Relaxed point defects in XeIF7 (I4/m)

Each is one defect in a periodic cell, named by the atoms that it adds and removes. Nearby atoms may have rearranged, and its site needn't be the most stable one. Unless it was free, the lattice is the bulk crystal's, which may come from another functional.

One Xe vacancy (F56I8Xe7, charge -2), loosely relaxed in r2SCAN+rVV10:
71
Lattice="-7.4675 -7.4675 0 7.4675 -7.4675 0 0 0 10.6399" pbc="T T T"
F -3.72 -3.727 1.326
F 3.723 -3.73 1.325
I -0.013 -14.876 2.062
I 0.009 -7.534 2.073
F -0.429 -13.038 2.241
F 0.431 -9.372 2.241
F -1.813 -7.964 2.427
F -5.66 -6.979 2.421
F 5.598 -7.845 2.479
F 1.864 -7.096 2.493
F -0.46 -5.712 2.614
F 0.455 -1.765 2.592
F -4.212 -9.381 2.85
F -3.257 -5.55 2.848
F 1.921 -4.223 2.85
F -1.917 -3.242 2.849
F 1.937 -11.684 2.857
F -1.933 -10.713 2.858
F 3.242 -9.399 2.862
F 4.229 -5.532 2.855
I -3.735 -11.193 3.163
I -3.728 -3.737 3.165
F -0.032 -14.712 3.93
F 0.025 -7.711 3.939
Xe -0.001 -11.213 5.349
F -2.929 -9.372 5.343
Xe -3.741 -7.469 5.335
Xe 3.749 -7.467 5.329
F -4.545 -5.561 5.339
F 2.936 -5.558 5.349
F -1.905 -4.544 5.346
Xe 0.004 -3.736 5.332
F 1.912 -2.927 5.346
F -1.908 -12.009 5.355
F 1.911 -10.405 5.356
F 4.565 -9.369 5.35
F -0.036 -14.758 6.624
F 0.034 -7.633 6.633
I -3.737 -11.193 7.544
I -3.727 -3.745 7.542
F 1.937 -11.694 7.84
F -1.934 -10.712 7.843
F -3.258 -5.559 7.845
F -4.208 -9.38 7.852
F 3.248 -9.408 7.858
F 4.225 -5.531 7.859
F 1.922 -4.218 7.873
F -1.918 -3.255 7.873
F -0.454 -5.678 8.006
F 0.456 -1.783 7.985
F -1.805 -7.935 8.139
F 5.596 -7.858 8.093
F 1.874 -7.075 8.099
F -5.66 -6.995 8.129
F -0.431 -13.055 8.273
F 0.436 -9.345 8.276
I -0.012 -14.887 8.496
I 0.015 -7.513 8.505
F -3.739 -11.191 9.383
F -3.728 -3.748 9.381
F 0.745 -14.014 10.585
F -5.302 -8.827 10.627
F -0.737 -8.39 10.591
F 1.837 -8.266 10.614
Xe -3.734 -7.468 10.639
Xe 3.73 -7.452 10.612
F 5.632 -6.664 10.61
F -2.166 -6.107 10.637
F 0.834 -5.623 10.637
Xe -0.005 -3.733 10.634
F -0.843 -1.842 10.617

One I vacancy (F56I7Xe8, charge +3), loosely relaxed in r2SCAN+rVV10:
71
Lattice="-7.4675 -7.4675 0 7.4675 -7.4675 0 0 0 10.6399" pbc="T T T"
Xe 3.766 -7.555 0.002
F -2.064 -6.778 0.075
F 0.602 -5.473 0.281
F -0.508 -11.691 1.045
Xe 0.401 -3.626 1.134
F -4.293 -7.081 1.212
F -3.586 -3.889 1.374
F 3.599 -3.889 1.433
F 0.188 -1.816 1.889
F 0.63 -14.171 2.405
F 0.507 -9.453 2.412
I -0.005 -7.631 2.358
F 1.794 -7.085 2.64
F -1.804 -8.139 2.664
F 1.941 -11.771 2.754
F 3.279 -9.465 2.764
F -2.007 -10.725 2.933
F -4.269 -9.504 2.869
F -0.51 -5.872 2.895
F 4.321 -5.576 2.931
F 1.609 -4.206 2.869
F -0.662 -14.006 2.951
F -3.228 -5.61 3.035
F -1.917 -3.295 3.011
I -3.758 -3.799 3.206
I 3.748 -3.807 3.274
F 0.083 -7.853 4.177
F 2.857 -5.618 5.237
F -2.108 -11.954 5.255
Xe -0.116 -11.267 5.305
Xe 3.588 -7.557 5.326
F 1.803 -10.55 5.396
F -3.188 -9.509 5.37
Xe -3.919 -7.532 5.379
F -4.663 -5.622 5.434
F 4.317 -9.501 5.456
Xe -0.11 -3.883 5.539
F 1.844 -3.177 5.511
F -2.07 -4.562 5.583
F -0.094 -14.75 6.47
F -0.243 -7.446 6.793
I 3.634 -11.13 7.639
I -3.766 -11.152 7.694
F -1.914 -10.728 7.812
F 4.123 -5.493 7.845
F 0.426 -1.792 7.779
F 3.175 -9.318 7.92
F -2.064 -3.204 7.912
F 5.575 -7.971 7.951
F -5.744 -6.964 8.045
F -3.403 -5.472 8.042
F 1.656 -11.485 8.087
F 1.699 -6.84 8.132
F -0.605 -13.148 8.208
F -4.107 -9.232 8.187
F 0.474 -9.209 8.275
I 7.374 -7.518 8.291
F -0.586 -5.576 8.321
F 1.947 -4.081 8.262
F -1.954 -7.922 8.425
I -0.031 -7.338 8.603
F -3.508 -11.186 9.522
F 3.59 -11.081 9.48
Xe 0.381 -11.084 10.066
Xe -3.692 -7.851 10.17
F 1.245 -12.85 10.313
F -5.509 -8.678 10.339
F -0.711 -3.046 10.254
F -0.783 -9.462 10.521
F 1.719 -8.1 10.609
F 5.742 -7.066 10.633

One I vacancy (F56I7Xe8, charge -1), loosely relaxed in r2SCAN+rVV10:
71
Lattice="-7.4675 -7.4675 0 7.4675 -7.4675 0 0 0 10.6399" pbc="T T T"
Xe -3.794 -7.53 0.047
Xe 0.048 -11.276 0.065
F -0.782 -9.352 0.112
F 1.881 -8.26 0.132
Xe 3.813 -7.452 0.09
F -1.872 -6.687 0.123
Xe -0.023 -3.657 0.085
F 0.801 -5.586 0.176
F 3.699 -11.165 1.205
F 3.758 -3.78 1.207
I 0 -7.469 2.272
F 0.504 -9.272 2.601
F -1.8 -7.981 2.603
F 1.799 -6.967 2.619
F -0.515 -5.674 2.626
F 1.908 -11.63 2.732
F -1.894 -10.787 2.729
F -4.149 -9.416 2.695
F 4.192 -5.571 2.746
F -3.309 -5.542 2.701
F 1.928 -4.193 2.732
F -1.938 -3.288 2.7
F 3.286 -9.365 2.761
F -5.733 -7.088 2.756
F 0.441 -1.742 2.766
F -7.426 -7.504 2.902
F -0.358 -13.273 3.059
I 3.72 -11.192 3.052
F 5.808 -7.907 3.064
I 3.75 -3.755 3.054
F -0.002 -7.483 4.123
F -2.974 -9.371 5.235
Xe -3.819 -7.473 5.219
F -4.575 -5.55 5.241
F -1.925 -4.482 5.234
Xe -0.022 -3.65 5.224
F 1.903 -2.89 5.242
F -1.927 -12.002 5.283
Xe -0.01 -11.225 5.278
F 1.902 -10.413 5.251
F 4.524 -9.373 5.326
Xe 3.764 -7.446 5.282
F 2.936 -5.545 5.265
F 7.455 -7.466 6.607
F 0.029 -7.431 6.756
I -3.739 -11.185 7.439
I -3.731 -3.74 7.444
F -3.255 -5.559 7.733
F 1.916 -4.195 7.744
F 1.925 -11.68 7.774
F -1.929 -10.712 7.78
F -4.211 -9.372 7.755
F 3.264 -9.403 7.802
F 4.2 -5.527 7.781
F -1.92 -3.273 7.775
F -0.48 -13.126 8.123
F 5.655 -7.943 8.131
F -5.66 -6.988 8.1
F 0.473 -1.81 8.104
F 0.511 -9.257 8.248
F -1.784 -7.951 8.251
F 1.821 -6.952 8.284
F -0.486 -5.651 8.292
I 0.002 -0.001 8.46
I 0.015 -7.457 8.604
F -3.758 -11.174 9.282
F -3.721 -3.775 9.287
F -5.646 -8.368 10.535
F 0.885 -13.134 10.562
F 5.667 -6.6 10.581
F -0.874 -1.81 10.568

One I vacancy (F56I7Xe8, charge +2, atomic moments summing to 0.9 μB), loosely relaxed in r2SCAN+rVV10:
71
Lattice="-7.4675 -7.4675 0 7.4675 -7.4675 0 0 0 10.6399" pbc="T T T"
Xe 3.751 -7.586 0.038
F 1.731 -8.203 0.077
F -1.931 -6.834 0.101
F 0.696 -5.372 0.193
F -0.564 -11.8 1.006
Xe 0.464 -3.536 1.061
F 3.622 -3.899 1.411
F -3.521 -3.821 1.388
F -4.949 -6.959 1.802
F 0.185 -1.768 1.882
I -0.004 -7.631 2.29
F 0.486 -9.458 2.43
F 0.412 -14.154 2.629
F -1.81 -8.119 2.608
F 1.79 -7.08 2.598
F 2.013 -11.774 2.764
F -4.271 -9.494 2.81
F 3.281 -9.436 2.802
F -0.486 -5.848 2.764
F 1.628 -4.186 2.832
F -1.994 -10.736 2.899
F 4.253 -5.581 2.951
F -3.084 -5.539 3.03
F -1.873 -3.192 3.032
I -3.698 -3.763 3.223
F -0.818 -13.885 3.271
I 3.75 -3.783 3.251
F 0.052 -7.792 4.122
F -2.055 -11.966 5.235
F -3.132 -9.519 5.234
Xe -0.081 -11.262 5.289
Xe -3.864 -7.543 5.325
F 2.858 -5.595 5.32
F 1.842 -10.537 5.386
Xe 3.61 -7.523 5.403
F -4.559 -5.613 5.431
F 1.857 -3.144 5.414
F 4.358 -9.461 5.482
Xe -0.094 -3.848 5.504
F -2.04 -4.549 5.587
F 7.351 -7.353 6.423
F 0.001 -7.543 6.734
I 3.646 -11.158 7.656
I 3.692 -3.747 7.655
F -1.921 -10.763 7.808
F 0.45 -1.816 7.777
F 3.18 -9.342 7.942
F -5.724 -6.981 7.938
F 4.148 -5.564 7.947
F 1.693 -11.524 8.048
F -4.164 -9.382 7.986
F 5.605 -8.003 7.969
F -2.049 -3.229 7.961
F -0.568 -13.162 8.111
F -0.584 -5.622 8.141
F -3.393 -5.489 8.055
F -1.84 -7.939 8.219
F 1.734 -6.885 8.246
F 1.915 -4.148 8.164
I -0.048 -0.062 8.258
F 0.473 -9.289 8.364
I -0.066 -7.365 8.558
F -3.579 -11.19 9.493
F 3.577 -11.107 9.499
Xe 0.303 -11.128 10.044
F 1.18 -12.903 10.228
F -0.614 -2.953 10.173
F -5.638 -8.568 10.329
F -0.858 -9.55 10.561
Xe -3.809 -7.702 10.581
F 5.706 -7.011 10.598

One F vacancy (F55I8Xe8, charge +1), loosely relaxed in r2SCAN+rVV10:
71
Lattice="-7.4675 -7.4675 0 7.4675 -7.4675 0 0 0 10.6399" pbc="T T T"
Xe -3.723 -7.469 0.008
Xe 3.727 -7.482 0.005
Xe 0 -3.738 0.004
F 0.783 -13.158 0.07
F -5.688 -8.256 0.075
F 5.69 -6.692 0.074
F -0.792 -1.777 0.071
F 3.735 -11.197 1.318
F 3.735 -3.734 1.318
I 7.465 -7.467 1.701
I -0.002 -7.471 2.214
F -0.492 -13.334 2.529
F 0.475 -9.285 2.512
F -1.814 -7.952 2.518
F 5.871 -7.953 2.541
F -5.878 -6.981 2.546
F 1.811 -6.994 2.52
F -0.481 -5.66 2.524
F 0.485 -1.599 2.533
F 1.914 -11.67 2.833
F -1.915 -10.753 2.831
F -4.205 -9.385 2.835
F 3.281 -9.383 2.839
F -3.288 -5.554 2.826
F 4.202 -5.553 2.837
F 1.915 -4.185 2.83
F -1.918 -3.264 2.843
I -3.736 -3.736 3.166
I 3.733 -3.735 3.165
F -0.001 -7.477 4.052
Xe -0.009 -11.168 5.338
F 1.908 -10.385 5.345
F -2.923 -9.384 5.343
Xe -3.716 -7.472 5.331
F -4.532 -5.564 5.341
F -1.908 -4.566 5.346
Xe 0.008 -3.783 5.342
F -1.913 -11.991 5.354
F 4.525 -9.371 5.355
Xe 3.705 -7.465 5.358
F 2.919 -5.55 5.358
F 1.913 -2.96 5.359
F -7.466 -7.467 6.388
F 0 -7.461 6.573
I -3.731 -11.202 7.572
I -3.729 -3.74 7.557
F -0.441 -13.119 7.944
F 1.928 -11.681 7.894
F -1.918 -10.731 7.898
F -4.205 -9.39 7.899
F 3.27 -9.397 7.898
F 5.652 -7.91 7.944
F -5.649 -7.027 7.944
F -3.261 -5.553 7.887
F 4.212 -5.544 7.914
F 1.926 -4.202 7.917
F -1.916 -3.264 7.885
F 0.444 -1.817 7.942
F 0.47 -9.283 8.093
F -1.815 -7.937 8.1
F 1.815 -6.997 8.106
F -0.468 -5.653 8.112
I 0.002 -0.001 8.232
I 0 -7.47 8.41
F -3.724 -11.194 9.419
F -3.722 -3.743 9.405
Xe -0.011 -11.197 10.637
F -0.799 -9.315 10.602
F 1.842 -8.266 10.608
F -1.842 -6.681 10.615
F 0.791 -5.621 10.621

One F vacancy (F55I8Xe8, charge -1), loosely relaxed in r2SCAN+rVV10:
71
Lattice="-7.4675 -7.4675 0 7.4675 -7.4675 0 0 0 10.6399" pbc="T T T"
Xe 0.338 -11.729 0.014
F 5.72 -6.725 0.027
Xe -0.01 -3.723 0.009
F -3.702 -3.744 1.331
F 3.719 -3.728 1.303
I -0.02 -7.507 2.072
F 0.394 -9.336 2.345
F -1.863 -7.925 2.311
I -0.013 -0.021 2.281
F 0.512 -1.842 2.382
F -0.487 -5.663 2.507
F 5.653 -8.007 2.566
F 1.821 -7.089 2.576
F -5.675 -7.01 2.634
F -1.926 -10.727 2.818
F -4.209 -9.391 2.844
F 3.268 -9.404 2.84
F -3.229 -5.548 2.85
F 4.219 -5.549 2.811
F 1.925 -4.215 2.836
F -1.888 -3.248 2.847
F -0.496 -13.224 2.878
F 1.967 -11.701 2.879
I -3.725 -11.205 3.144
I -3.697 -3.735 3.175
F -0.132 -7.604 3.935
F 0.021 -0.279 4.104
F -1.885 -11.959 5.314
Xe 0.015 -11.128 5.319
F 1.931 -10.342 5.317
F -2.877 -9.388 5.344
F 4.557 -9.375 5.33
Xe -3.69 -7.485 5.322
Xe 3.721 -7.476 5.334
F -4.482 -5.571 5.335
F 2.933 -5.562 5.324
F -1.896 -4.573 5.338
Xe 0.016 -3.783 5.333
F 1.919 -2.958 5.347
F -0.027 -0.268 6.525
F -0.131 -7.584 6.637
I 3.748 -3.75 7.538
I -3.714 -3.73 7.498
F -0.504 -13.221 7.775
F 1.951 -11.7 7.79
F -4.203 -9.404 7.844
F 3.255 -9.401 7.836
F -3.248 -5.546 7.815
F -1.906 -3.248 7.844
F -1.918 -10.743 7.856
F 4.222 -5.561 7.869
F 1.932 -4.223 7.86
F 1.818 -7.083 7.99
F -5.686 -7.022 7.953
F 5.641 -7.999 8.104
F -0.487 -5.651 8.081
F 0.393 -9.325 8.21
F 0.497 -1.846 8.22
F -1.863 -7.915 8.25
I -0.018 -0.023 8.35
I -0.021 -7.5 8.504
F -3.726 -3.747 9.343
F 3.736 -3.741 9.378
F -0.72 -8.4 10.598
F 1.87 -8.239 10.621
F -5.757 -7.991 10.624
Xe 3.781 -7.485 10.627
Xe -3.855 -7.089 10.638
F -2.09 -6.078 10.618
F 0.852 -5.604 10.625
F -0.83 -1.818 10.633

One interstitial Xe atom (F56I8Xe9, charge +2), loosely relaxed in r2SCAN+rVV10:
73
Lattice="-7.4675 -7.4675 0 7.4675 -7.4675 0 0 0 10.6399" pbc="T T T"
F -0.97 -9.437 0.019
F -5.343 -8.898 0.096
F 0.702 -5.718 0.147
Xe -3.454 -8.222 0.228
Xe 0.056 -3.751 0.17
F -0.665 -1.806 0.167
F -1.704 -7.121 0.278
F -3.146 -3.253 1.202
F -3.741 -11.18 1.308
F -5.528 -6.939 2.114
F 2.273 -11.472 2.254
I -7.385 -7.419 2.308
I 0.144 -7.508 2.392
F -0.316 -13.041 2.544
F 0.615 -9.349 2.53
F -2.968 -5.307 2.505
F 1.965 -7.019 2.58
F 0.608 -1.726 2.708
F -1.918 -10.718 2.788
F 3.47 -9.2 2.833
F 4.259 -5.55 2.797
F 1.949 -4.23 2.84
F -4.191 -9.405 2.878
F -1.647 -8.002 2.855
F -0.327 -5.733 2.883
I -3.509 -3.546 2.992
F -1.686 -3.069 3.044
F 5.867 -7.796 3.077
I 3.754 -3.763 3.158
F -6.924 -7.212 4.073
F 0.32 -7.646 4.219
F -4.442 -5.469 5.024
F 1.922 -10.373 5.095
Xe -0.056 -11.13 5.184
Xe -3.689 -7.446 5.209
F -1.934 -11.923 5.278
F -2.922 -9.327 5.365
F 4.54 -9.309 5.407
Xe 3.693 -7.362 5.404
F 2.895 -5.491 5.369
F -1.882 -4.436 5.398
Xe 0.089 -3.687 5.432
F 1.977 -2.911 5.428
F -0.124 -0.208 6.533
F -0.201 -7.302 6.643
I 3.637 -11.145 6.717
F 2.03 -11.811 7.402
F -3.301 -5.345 7.419
F 2.946 -9.601 7.501
I -3.755 -11.157 7.605
F -1.933 -10.681 7.849
F -2.421 -3.205 7.829
F -0.559 -13.237 7.929
F -4.225 -9.344 7.917
F 5.442 -7.999 8.002
F 4.173 -5.498 7.956
F 1.919 -4.159 8.002
F 0.323 -9.209 8.056
F -5.816 -7.184 8.146
F 1.723 -6.967 8.058
F 0.211 -1.962 8.145
F -1.941 -7.79 8.248
F -0.561 -5.559 8.284
I 7.262 -7.583 8.367
I -0.076 -7.4 8.474
F -3.682 -11.119 9.45
F 3.007 -11.007 9.653
Xe -4.139 -5.433 10.221
F 0.418 -13.321 10.534
Xe -0.329 -11.383 10.58
F 1.672 -8.27 10.62
Xe 3.604 -7.509 10.578
F 5.532 -6.788 10.596

One interstitial Xe atom (F56I8Xe9, charge -2), loosely relaxed in r2SCAN+rVV10:
73
Lattice="-7.4675 -7.4675 0 7.4675 -7.4675 0 0 0 10.6399" pbc="T T T"
Xe -4.082 -8.781 0.001
Xe -2.478 -5.765 0.01
F 2.086 -4.778 0.003
Xe 0.407 -3.622 0.011
F -1.353 -2.507 0.014
F 3.513 -11.002 1.428
F -3.581 -11.345 1.485
I -0.092 -14.827 2.136
I -0.058 -7.478 2.207
F 1.794 -7.061 2.289
F -5.704 -6.951 2.264
F -0.503 -12.953 2.523
F 0.415 -9.333 2.528
F 0.397 -1.704 2.48
F -0.373 -5.626 2.564
F 5.583 -7.906 2.677
F -1.866 -7.82 2.853
F -3.382 -5.429 2.919
F 1.97 -4.321 2.913
F -2.053 -3.198 2.872
F 1.813 -11.631 2.964
F -1.937 -10.646 3.034
F -4.317 -9.515 2.968
F 3.132 -9.273 3.004
F 4.27 -5.621 3.036
I 3.609 -11.096 3.26
I 3.753 -3.808 3.305
F 0.1 -14.788 3.996
F 0.219 -7.446 4.054
F -1.901 -12.081 5.324
Xe -0.039 -11.174 5.319
F 1.83 -10.282 5.329
F -3 -9.32 5.31
F 4.547 -9.346 5.34
Xe 3.683 -7.466 5.346
Xe -3.88 -7.446 5.31
F 2.816 -5.584 5.329
F -4.714 -5.546 5.313
F -1.972 -4.542 5.335
Xe -0.064 -3.737 5.323
F 1.84 -2.934 5.327
F 0.059 -14.824 6.595
F 0.21 -7.391 6.569
I 3.749 -3.81 7.347
I 3.601 -11.097 7.413
F -1.94 -10.643 7.614
F 4.267 -5.62 7.63
F 1.8 -11.629 7.698
F -4.315 -9.513 7.675
F 3.127 -9.276 7.68
F -3.4 -5.433 7.745
F 1.967 -4.316 7.747
F -1.868 -7.801 7.755
F -2.063 -3.207 7.812
F -0.507 -12.965 8.046
F 0.405 -9.312 8.041
F 5.576 -7.917 7.966
F -0.383 -5.609 8.095
F 0.391 -1.714 8.137
F 1.788 -7.056 8.341
F -5.707 -6.962 8.276
I -0.065 -7.466 8.413
I -0.091 -14.832 8.459
F -3.579 -11.338 9.168
F 3.493 -11.017 9.246
F 0.689 -13.01 10.607
Xe -0.109 -11.124 10.618
F -0.871 -9.199 10.62
F 2.078 -8.911 10.632
Xe 3.754 -7.749 10.628
F 0.451 -6.764 10.636
F 5.504 -6.6 10.637
F 0.491 -0.622 10.619

One interstitial Xe atom (F56I8Xe9, charge +1, atomic moments summing to 0.9 μB), loosely relaxed in r2SCAN+rVV10:
73
Lattice="-7.4675 -7.4675 0 7.4675 -7.4675 0 0 0 10.6399" pbc="T T T"
F 5.497 -6.808 0.016
F -5.35 -9.192 0.095
Xe -3.471 -8.458 0.157
F -1.764 -7.286 0.174
F 0.611 -5.726 0.193
Xe -0.067 -3.768 0.193
F -0.758 -1.819 0.173
F 4.068 -10.726 1.342
F 3.643 -3.769 1.338
F -5.552 -7.028 2.176
I 0.06 -7.521 2.322
I -7.423 -7.449 2.295
F 0.507 -9.373 2.381
F -0.337 -13.065 2.526
F 1.884 -7.032 2.491
F 2.146 -11.532 2.594
F -1.957 -10.719 2.74
F -3.044 -5.269 2.694
F 0.531 -1.765 2.706
F -1.733 -7.988 2.79
F 4.239 -5.56 2.822
F -4.24 -9.428 2.897
F 3.309 -9.19 2.944
F -0.377 -5.756 2.876
F 1.926 -4.258 2.92
F 5.789 -7.804 2.983
F -1.779 -3.02 3.029
I 3.867 -10.985 3.184
I 3.736 -3.772 3.195
F 0.27 -7.738 4.136
F -7.027 -7.256 4.077
F -1.887 -11.978 5.238
Xe 0.008 -11.15 5.229
F 1.918 -10.338 5.194
F -4.497 -5.461 5.21
F 4.551 -9.241 5.303
Xe -3.722 -7.39 5.305
Xe 3.734 -7.33 5.331
F 2.933 -5.425 5.331
F -1.885 -4.492 5.311
F -2.945 -9.305 5.386
Xe 0.038 -3.711 5.385
F 1.951 -2.922 5.43
F 0.025 -0.249 6.537
F -0.203 -7.143 6.575
I 3.703 -10.957 7.233
I -3.729 -11.187 7.526
F 3.095 -9.186 7.539
F -1.974 -3.009 7.578
F 1.961 -11.564 7.718
F -3.22 -5.249 7.68
F -1.902 -10.705 7.777
F 0.344 -9.144 7.826
F 4.225 -5.529 7.839
F -0.435 -13.247 7.907
F -4.21 -9.39 7.907
F 5.538 -7.929 7.964
F 1.697 -6.883 8.049
F 1.959 -4.193 7.959
F -1.94 -7.812 8.116
F -5.718 -7.171 8.202
F 0.352 -1.963 8.179
F -0.58 -5.546 8.337
I -0.096 -7.388 8.394
I -0.105 -0.128 8.364
F 3.752 -10.757 9.12
F -3.615 -11.205 9.382
F -0.878 -9.508 10.424
Xe -0.253 -11.443 10.48
F 1.656 -8.317 10.547
Xe -4.251 -5.498 10.474
F 0.356 -13.437 10.554
Xe 3.573 -7.538 10.591

One interstitial Xe atom (F56I8Xe9, charge -1, atomic moments summing to 0.8 μB), loosely relaxed in r2SCAN+rVV10:
73
Lattice="-7.4675 -7.4675 0 7.4675 -7.4675 0 0 0 10.6399" pbc="T T T"
Xe -3.694 -8.897 0.014
F -1.354 -2.145 0.018
Xe -3.773 -5.918 0.067
F 3.683 -3.95 1.422
F 3.815 -10.904 1.461
I -0.012 -14.911 2.124
I 0.016 -7.431 2.1
F -1.838 -7.825 2.347
F -5.622 -7.049 2.365
F -0.441 -5.606 2.418
F 0.444 -1.8 2.44
F -0.387 -13.045 2.545
F 0.395 -9.292 2.523
F 5.632 -7.9 2.595
F 1.845 -6.978 2.556
F 2.002 -11.624 2.87
F -1.985 -10.73 2.862
F -4.298 -9.539 2.932
F 3.187 -9.246 3.02
F 4.275 -5.639 2.972
F -3.158 -5.341 2.962
F 1.918 -4.333 2.978
F -1.909 -3.077 3.037
I 3.753 -11.032 3.311
I 3.722 -3.85 3.275
F -7.358 -7.457 3.988
F -0.091 -7.41 3.964
F -1.889 -12.041 5.339
F -2.92 -9.372 5.338
Xe -3.731 -7.465 5.346
Xe 3.752 -7.435 5.338
F -4.546 -5.554 5.35
Xe 0.005 -3.739 5.328
F 1.919 -2.94 5.348
Xe 0.007 -11.202 5.359
F 1.896 -10.344 5.353
F 4.586 -9.331 5.378
F 2.898 -5.548 5.356
F -1.919 -4.508 5.376
F -7.318 -7.496 6.575
F -0.114 -7.351 6.553
I 3.749 -11.038 7.436
I 3.723 -3.848 7.425
F 3.192 -9.248 7.733
F 1.915 -4.315 7.725
F -1.915 -3.089 7.723
F -1.984 -10.736 7.839
F -4.285 -9.535 7.759
F 4.27 -5.638 7.752
F -3.178 -5.348 7.786
F 1.991 -11.616 7.859
F 0.379 -9.272 7.94
F -0.367 -13.058 7.964
F 5.661 -7.901 7.954
F 1.825 -6.97 7.957
F -1.859 -7.814 8.15
F -5.596 -7.051 8.198
F -0.447 -5.59 8.15
F 0.454 -1.808 8.16
I 0.017 -14.911 8.437
I -0.007 -7.424 8.415
F 3.795 -10.916 9.287
F 3.68 -3.938 9.279
F 0.591 -13.13 10.597
Xe -0.005 -11.162 10.603
F -0.622 -9.205 10.572
F 1.836 -8.289 10.59
F -6.578 -8.138 10.603
Xe 3.73 -7.457 10.609
F -0.893 -6.731 10.578
F 5.613 -6.614 10.614
F 1.367 -5.267 10.635
Xe 0.014 -3.696 10.621

One interstitial I atom (F56I9Xe8, charge +1), loosely relaxed in r2SCAN+rVV10:
73
Lattice="-7.4675 -7.4675 0 7.4675 -7.4675 0 0 0 10.6399" pbc="T T T"
F 1.73 -8.211 0.065
F -0.573 -1.764 0.145
Xe 0.115 -3.716 0.254
F 0.778 -5.676 0.366
F -5.219 -8.7 0.711
F -1.715 -7.077 0.697
I -3.39 -8.137 1.212
F -3.542 -3.637 1.162
F 3.612 -3.868 1.425
I -0.018 -14.898 2.26
F -0.513 -13.063 2.313
F 0.642 -9.467 2.392
F 5.629 -7.92 2.436
I 0.197 -7.615 2.411
F 2.052 -11.691 2.55
F 1.989 -7.081 2.638
F 3.333 -9.357 2.718
F -5.719 -6.893 2.748
F -3.1 -5.486 2.654
F -1.952 -10.871 2.77
F -1.835 -3.19 2.793
F -1.617 -8.26 2.925
F 4.25 -5.686 2.881
F 0.458 -1.699 2.86
F -4.154 -9.463 2.967
F 1.932 -4.354 3.019
I -3.651 -3.701 3.007
F -0.36 -5.922 3.06
I 3.761 -3.932 3.265
F -0.246 -14.663 4.071
F 0.386 -7.915 4.219
F -4.538 -5.541 5.135
F -1.935 -12.028 5.236
Xe -0.022 -11.216 5.202
F 1.879 -10.397 5.169
F -1.938 -4.433 5.227
F 4.526 -9.319 5.279
Xe -3.738 -7.439 5.325
Xe 3.741 -7.414 5.331
F 2.965 -5.487 5.298
Xe -0.007 -3.696 5.337
F -2.958 -9.362 5.439
F 1.925 -2.937 5.419
F 7.029 -7.814 6.449
F -0.157 -7.054 6.67
I 3.682 -10.993 7.23
F -3.186 -5.328 7.444
F 1.93 -11.67 7.61
I -3.798 -11.133 7.62
F -5.947 -7.088 7.624
F -1.997 -3.054 7.61
F 3.09 -9.246 7.663
F -0.671 -13.236 7.758
F 0.412 -9.137 7.783
F -1.962 -10.706 7.866
F 4.108 -5.496 7.878
F -4.246 -9.326 8.014
F 1.869 -4.125 7.995
F -1.872 -7.912 8.141
F 0.316 -1.892 8.144
F 5.411 -7.988 8.184
F 1.721 -6.864 8.166
I 7.246 -7.541 8.251
I -0.062 -7.433 8.469
F -0.629 -5.613 8.546
F 3.7 -11.057 9.085
F -3.717 -11.183 9.463
Xe -4.03 -6.45 9.769
F 0.586 -13.26 10.383
Xe -0.097 -11.305 10.401
F -0.76 -9.355 10.453
Xe 3.665 -7.447 10.621
F 5.572 -6.667 10.552

One interstitial I atom (F56I9Xe8, charge +3), loosely relaxed in r2SCAN+rVV10:
73
Lattice="-7.4675 -7.4675 0 7.4675 -7.4675 0 0 0 10.6399" pbc="T T T"
Xe -0.087 -11.195 0.043
F 1.817 -8.27 0.049
Xe 3.731 -7.472 0.037
F 5.657 -6.718 0.03
F 0.713 -13.102 0.071
F -5.322 -9.319 0.107
Xe -3.666 -8.246 0.059
F 0.876 -5.727 0.095
Xe 0.19 -3.78 0.118
F -0.632 -1.871 0.099
F 3.533 -10.711 1.202
F -3.591 -11.227 1.269
F -3.246 -5.327 2.188
I 0.012 -14.902 2.325
I 0.056 -7.481 2.266
F -1.794 -7.925 2.448
F -5.599 -6.995 2.356
F -0.424 -13.078 2.635
F 0.503 -9.3 2.579
F -0.469 -5.675 2.602
F -1.967 -3.128 2.594
F 1.836 -7.003 2.717
F 1.972 -4.214 2.695
F 0.492 -1.769 2.695
F 1.955 -11.621 2.766
F -4.177 -9.404 2.783
F 4.242 -5.569 2.849
F -1.881 -10.72 2.893
F 5.721 -7.88 2.888
I 3.751 -11.131 3.019
I -3.707 -11.215 3.103
F 3.253 -9.325 3.073
F -0.077 -7.529 4.102
F -7.198 -7.329 4.148
F -4.426 -5.509 5.19
F -1.903 -12.077 5.312
Xe -0.088 -11.288 5.322
F 2.06 -10.447 5.303
F -2.91 -9.383 5.335
Xe -3.672 -7.503 5.268
Xe 3.627 -7.337 5.319
F 2.882 -5.504 5.274
F -1.951 -4.426 5.333
Xe 0.05 -3.71 5.313
F 1.951 -2.988 5.31
F 4.465 -9.472 5.468
F -0.011 -7.394 6.588
I 3.587 -10.946 6.671
F -7.252 -7.427 6.658
F 2.951 -9.419 7.428
F 2.112 -11.758 7.494
I 3.713 -3.745 7.563
F -1.931 -10.739 7.828
F 4.199 -5.569 7.817
F -2.42 -3.167 7.82
F -4.24 -9.408 7.884
F 5.644 -7.913 7.921
F 1.917 -4.235 7.907
F 0.435 -9.295 8.024
F -0.436 -13.124 8.142
F -1.815 -7.933 8.101
F 1.825 -7.029 8.097
F 0.389 -1.843 8.142
F -0.499 -5.652 8.207
I 0.009 -7.488 8.427
F -3.254 -5.55 8.402
I 7.417 -7.489 8.479
F -5.657 -7.056 8.462
F -3.695 -11.238 9.4
F 3.137 -10.924 9.507
I -3.312 -4.912 10.181
F -2.064 -6.66 10.535
F -0.781 -9.227 10.635
